Relaxed surfaces of YAgSn2 (P4/mmm)

Miller indices refer to the conventional cell with roughly a = 4.5 Å, c = 4.5 Å. A slab's termination, or an adsorbate's site, needn't be the most stable one. Unless it was free, the lattice is the bulk crystal's, which may come from another functional.

A (111) slab (6 Ag, 12 Sn and 6 Y atoms), relaxed in r2SCAN with the first 8 atoms held:
24
Lattice="6.3749 0 0 3.014 5.6175 0 0 0 28.413" pbc="T T F"
Y 0.347 0.208 12.895
Sn 3.534 0.208 12.895
Sn 1.854 3.016 12.895
Ag 5.041 3.016 12.895
Ag 2.028 1.213 15.518
Sn 5.215 1.213 15.518
Sn 3.534 4.022 15.518
Y 6.722 4.022 15.518
Sn 4.984 1.027 7.501
Sn 3.262 3.906 7.501
Ag 1.775 1.062 7.715
Y 6.457 3.863 7.759
Ag 8.241 4.931 10.097
Y 3.35 2.004 10.305
Sn 6.537 2.017 10.262
Sn 4.868 4.807 10.262
Y 3.719 2.225 18.108
Sn 6.907 2.212 18.151
Sn 5.215 5.04 18.151
Ag 8.217 4.916 18.316
Y 0.612 0.366 20.654
Ag 5.294 3.168 20.698
Sn 3.807 0.324 20.912
Sn 2.085 3.202 20.912

A (100) slab (3 Ag, 6 Sn and 3 Y atoms), relaxed in r2SCAN with the first 4 atoms held:
12
Lattice="4.3834 0 0 0 4.6288 0 0 0 26.8721" pbc="T T F"
Y 0 0 12.279
Sn 2.192 2.314 12.279
Sn 2.192 0 14.593
Ag 0 2.314 14.593
Sn 2.192 2.314 7.611
Y 0 0 7.738
Ag 0 2.314 9.901
Sn 2.192 0 9.981
Y 0 0 16.841
Sn 2.192 2.314 17.121
Ag 0 2.314 19.082
Sn 2.192 0 19.373

A (110) slab (10 Ag, 20 Sn and 10 Y atoms), relaxed in r2SCAN:
40
Lattice="6.5462 0 0 0 8.7667 0 0 0 31.6654" pbc="T T F"
Sn 1.779 6.575 8.001
Sn 4.767 6.575 8.001
Ag 3.273 4.417 9.228
Ag 3.273 8.733 9.228
Y 0 4.435 9.474
Y 0 8.715 9.474
Sn 1.799 2.192 10.581
Sn 4.748 2.192 10.581
Sn 1.629 6.575 11.086
Sn 4.917 6.575 11.086
Y 3.273 0.053 12.552
Y 3.273 4.33 12.552
Ag 0 4.423 12.601
Ag 0 8.727 12.601
Sn 1.572 2.192 14.079
Sn 4.974 2.192 14.079
Sn 1.72 6.575 14.335
Sn 4.826 6.575 14.335
Y 0 0 15.833
Ag 3.273 0 15.833
Y 0 4.383 15.833
Ag 3.273 4.383 15.833
Sn 1.72 2.192 17.331
Sn 4.826 2.192 17.331
Sn 1.572 6.575 17.587
Sn 4.974 6.575 17.587
Ag 0 0.04 19.065
Ag 0 4.344 19.065
Y 3.273 4.436 19.114
Y 3.273 8.714 19.114
Sn 1.629 2.192 20.579
Sn 4.917 2.192 20.579
Sn 1.799 6.575 21.085
Sn 4.748 6.575 21.085
Y 0 0.052 22.192
Y 0 4.332 22.192
Ag 3.273 0.033 22.437
Ag 3.273 4.35 22.437
Sn 1.779 2.192 23.665
Sn 4.767 2.192 23.665
